Relaxed structures from a DFT study of the recoil ejection of GeH2 from the surface of Si0.5Ge0.5(100)-(2×1), with one H on each dimer atom, then modified (added HF: 3.3 per nm²)

They can include metastable forms, forms that only their symmetry keeps from distorting, and reference structures, such as a clean host or a free molecule. Many lattices were held, and may come from another functional. Learned potentials proposed many of the starting structures, and made any amorphous part.

A slab (4 F, 28 Ge, 28 H and 28 Si atoms), relaxed in r2SCAN with the first 32 atoms held:
88
Lattice="11.0667 0 0 0 11.0667 0 0 0 26.4" pbc="T T F"
H 3.598 0.842 2.015
H 9.121 0.841 2.006
H 4.704 1.916 2.021
H 10.257 1.954 2.036
H 0.807 3.582 2.037
H 6.372 3.599 2.017
H 1.93 4.685 2.029
H 7.483 4.721 2.046
H 9.133 6.326 2.044
H 3.584 6.371 2
H 4.724 7.489 2.036
H 10.237 7.505 2.044
H 0.831 9.102 2.049
H 6.342 9.119 2.042
H 1.928 10.234 2.017
H 7.467 10.225 2.018
Ge 2.767 0 2.959
Ge 8.3 0 2.959
Si 0 2.767 2.959
Ge 5.533 2.767 2.959
Ge 2.767 5.533 2.959
Si 8.3 5.533 2.959
Si 0 8.3 2.959
Si 5.533 8.3 2.959
Si 1.383 1.383 4.343
Ge 6.917 1.383 4.343
Si 4.15 4.15 4.343
Ge 9.683 4.15 4.343
Si 1.383 6.917 4.343
Si 6.917 6.917 4.343
Ge 4.15 9.683 4.343
Ge 9.683 9.683 4.343
Si 5.532 0 5.706
Si 2.746 2.793 5.669
Si 0.029 5.539 5.702
Ge 5.547 5.533 5.726
Si 8.275 8.277 5.695
Ge 0.007 0.024 5.763
Ge 8.334 2.753 5.789
Ge 2.723 8.288 5.751
Ge 4.135 1.393 7.046
Si 1.375 4.147 7.052
Si 6.967 4.191 7.099
Ge 9.663 6.896 7.083
Si 1.362 9.681 7.126
Ge 6.891 9.662 7.093
Si 9.73 1.398 7.194
Ge 4.147 6.92 7.184
Ge 5.585 2.821 8.427
Si 2.76 11.03 8.401
Si 0.095 2.775 8.473
Si 8.28 5.533 8.501
Ge 11.026 8.317 8.528
Ge 8.31 11.047 8.53
Ge 2.73 5.464 8.551
Si 5.523 8.324 8.559
Si 1.52 1.397 9.772
Si 6.873 6.876 9.843
Si 4.122 9.758 9.846
Ge 6.86 1.374 9.91
Ge 9.737 4.15 9.852
Si 9.58 9.606 9.927
Ge 4.193 4.085 9.951
Ge 1.371 6.937 9.961
H 0.612 0.583 10.605
H 10.373 10.421 10.876
Si 5.009 0.457 11.115
Ge 3.285 2.19 11.173
Si 5.394 5.697 11.21
Ge 8.079 8.345 11.25
Ge 2.535 8.647 11.245
Ge 8.328 2.753 11.274
Si 0.061 5.459 11.275
H 1.449 9.692 11.576
H 4.397 6.691 11.673
H 7.042 9.311 11.853
F 1.079 4.424 11.996
H 7.457 3.726 12.093
H 6.041 5.151 12.427
H 10.376 6.095 12.384
H 8.784 7.627 12.408
H 5.37 0.053 12.502
H 2.874 2.496 12.619
H 3.103 8.163 12.587
F 10.996 1.43 12.889
Si 9.418 1.558 13.009
F 8.864 0.071 13.145
F 9.148 2.26 14.406
